Relaxed structures: P63mc ZnO(11-20) on P63/mmc LiNbO2(0001)

1 cell of ZnO(11-20) on 4 of LiNbO2(0001), with [0001] along [01-10]; the film is strained by +3.5% and −3.6% in the plane and −0.2% along its normal. The learned potential PET-MAD placed the film on the substrate, for up to three pairs of terminations. DFT then relaxed up to 6 Å on each side of the interface, with the rest of the substrate held and the rest of the film rigid, and the same atoms of each slab alone.

The interface (16 Li, 16 Nb, 60 O and 28 Zn atoms), relaxed in r2SCAN+rVV10:
120
Lattice="-4.3442 -2.5081 0 2.8962 -5.0163 0 0 0 56" pbc="T T F"
Li -2.852 -4.994 6.746
Li -4.3 -2.485 6.746
O 1.478 -4.165 7.58
O 0.03 -1.656 7.58
O -1.467 -4.193 7.654
O -2.915 -1.685 7.654
Nb -0.01 -3.351 8.905
Nb -1.458 -0.843 8.905
Nb -1.435 -5.847 8.967
Nb -2.883 -3.339 8.967
O 1.437 -4.187 10.243
O -0.012 -1.679 10.243
O -1.431 -4.172 10.278
O -2.88 -1.664 10.278
Li 0.013 -5.011 11.511
Li -1.435 -2.503 11.511
Li 1.448 -2.514 11.518
Li 0 -0.006 11.518
O -1.448 -5.852 12.781
O -2.896 -3.344 12.781
O 0 -3.344 12.781
O -1.448 -0.836 12.781
Nb -1.448 -4.18 14.105
Nb 1.448 -4.18 14.105
Nb -2.896 -1.672 14.105
Nb 0 -1.672 14.105
O -1.448 -5.852 15.429
O -2.896 -3.344 15.429
O 0 -3.344 15.429
O -1.448 -0.836 15.429
Li 0 -5.016 16.697
Li -1.448 -2.508 16.697
Li 1.448 -2.508 16.697
Li 0 0 16.697
O -1.448 -4.18 17.965
O 1.448 -4.18 17.965
O -2.896 -1.672 17.965
O 0 -1.672 17.965
Nb -1.448 -5.852 19.288
Nb -2.896 -3.344 19.288
Nb 0 -3.344 19.288
Nb -1.448 -0.836 19.288
O -1.448 -4.18 20.612
O 1.448 -4.18 20.612
O -2.896 -1.672 20.612
O 0 -1.672 20.612
Li -0.008 -5.018 21.892
Li -1.451 -2.513 21.889
Li 1.443 -2.508 21.889
Li -0.006 -0.006 21.891
O -1.455 -5.857 23.158
O -2.912 -3.355 23.154
O -0.016 -3.354 23.155
O -1.454 -0.842 23.158
Nb -1.47 -4.186 24.486
Nb 1.438 -4.179 24.474
Nb -2.899 -1.683 24.474
Nb -0.015 -1.69 24.486
O -0.003 -3.361 25.745
O -2.91 -3.341 25.745
O -1.447 -5.893 25.802
O 1.415 -5.833 25.803
Li -0.151 -4.894 26.843
Li 0.033 -0.199 26.846
Zn -2.762 -4.99 28.424
O -1.005 -4.281 28.361
Zn -1.351 -2.418 28.423
O 0.142 -1.252 28.36
O 1.611 -3.794 29.867
O -2.472 -1.739 29.868
Zn -0.058 -4.852 29.964
Zn -4.223 -2.655 29.964
Zn -2.779 -5.208 31.544
O -1.057 -4.234 31.535
Zn -1.546 -2.326 31.544
O 0.159 -1.323 31.535
O 1.602 -3.845 33.133
O -2.519 -1.724 33.133
Zn -0.113 -4.835 33.162
Zn 0.111 -0.205 33.162
O -1.077 -4.234 34.757
Zn 1.554 -2.721 34.757
Zn -1.569 -2.326 34.757
O 0.15 -1.34 34.756
Zn -0.121 -4.835 36.37
O 1.598 -3.849 36.369
O -2.525 -1.726 36.37
Zn 0.106 -0.213 36.37
O -1.077 -4.234 37.983
Zn 1.554 -2.721 37.983
Zn -1.569 -2.326 37.983
O 0.15 -1.34 37.982
Zn -0.121 -4.835 39.596
O 1.598 -3.849 39.596
O -2.525 -1.726 39.596
Zn 0.106 -0.213 39.596
O -1.077 -4.234 41.209
Zn 1.554 -2.721 41.209
Zn -1.569 -2.326 41.209
O 0.15 -1.34 41.209
Zn -0.121 -4.835 42.822
O 1.598 -3.849 42.822
O -2.525 -1.726 42.822
Zn 0.106 -0.213 42.822
O -1.077 -4.234 44.435
Zn 1.554 -2.721 44.435
Zn -1.569 -2.326 44.435
O 0.15 -1.34 44.435
Zn -0.105 -4.843 46.02
Zn 0.108 -0.194 46.019
O 1.6 -3.833 46.052
O -2.51 -1.729 46.053
O -1.072 -4.245 47.644
O 0.139 -1.328 47.643
Zn 1.544 -2.691 47.701
Zn -1.55 -2.348 47.705
Zn 0.092 -4.954 49.014
Zn -4.237 -2.475 49.014
O 1.56 -3.822 49.266
O -2.523 -1.767 49.269

The strained slab of P63mc ZnO(11-20) alone (28 O and 28 Zn atoms), relaxed in r2SCAN+rVV10:
56
Lattice="-4.3442 -2.5081 0 2.8962 -5.0163 0 0 0 34.56" pbc="T T F"
O -1.123 -4.303 6.802
O 0.066 -1.347 6.803
Zn -2.834 -5.022 7.048
Zn -1.412 -2.47 7.047
Zn -0.154 -4.885 8.368
O 1.54 -3.87 8.426
O -2.571 -1.766 8.426
Zn 0.047 -0.217 8.37
O -1.116 -4.266 10.015
O 0.103 -1.36 10.015
Zn 1.508 -2.737 10.052
Zn -1.605 -2.36 10.052
Zn -0.167 -4.863 11.629
O 1.552 -3.881 11.641
O -2.574 -1.75 11.642
Zn 0.061 -0.241 11.629
O -1.121 -4.261 13.244
Zn 1.51 -2.748 13.244
Zn -1.613 -2.353 13.244
O 0.106 -1.367 13.243
Zn -0.165 -4.862 14.857
O 1.554 -3.876 14.857
O -2.569 -1.753 14.857
Zn 0.062 -0.239 14.857
O -1.121 -4.261 16.47
Zn 1.51 -2.748 16.47
Zn -1.613 -2.353 16.47
O 0.106 -1.367 16.47
Zn -0.165 -4.862 18.084
O 1.554 -3.876 18.083
O -2.569 -1.753 18.083
Zn 0.062 -0.239 18.083
O -1.121 -4.261 19.696
Zn 1.51 -2.748 19.696
Zn -1.613 -2.353 19.697
O 0.106 -1.367 19.696
Zn -0.165 -4.862 21.31
O 1.554 -3.876 21.309
O -2.569 -1.753 21.309
Zn 0.062 -0.239 21.309
O -1.121 -4.261 22.923
Zn 1.51 -2.748 22.922
Zn -1.613 -2.353 22.923
O 0.106 -1.367 22.922
Zn -0.149 -4.87 24.507
O 1.556 -3.86 24.54
O -2.554 -1.756 24.541
Zn 0.064 -0.221 24.506
O -1.116 -4.272 26.131
O 0.095 -1.355 26.13
Zn 1.5 -2.718 26.189
Zn -1.594 -2.375 26.193
Zn 0.048 -4.981 27.501
Zn -4.281 -2.502 27.501
O 1.516 -3.849 27.753
O -2.567 -1.794 27.756
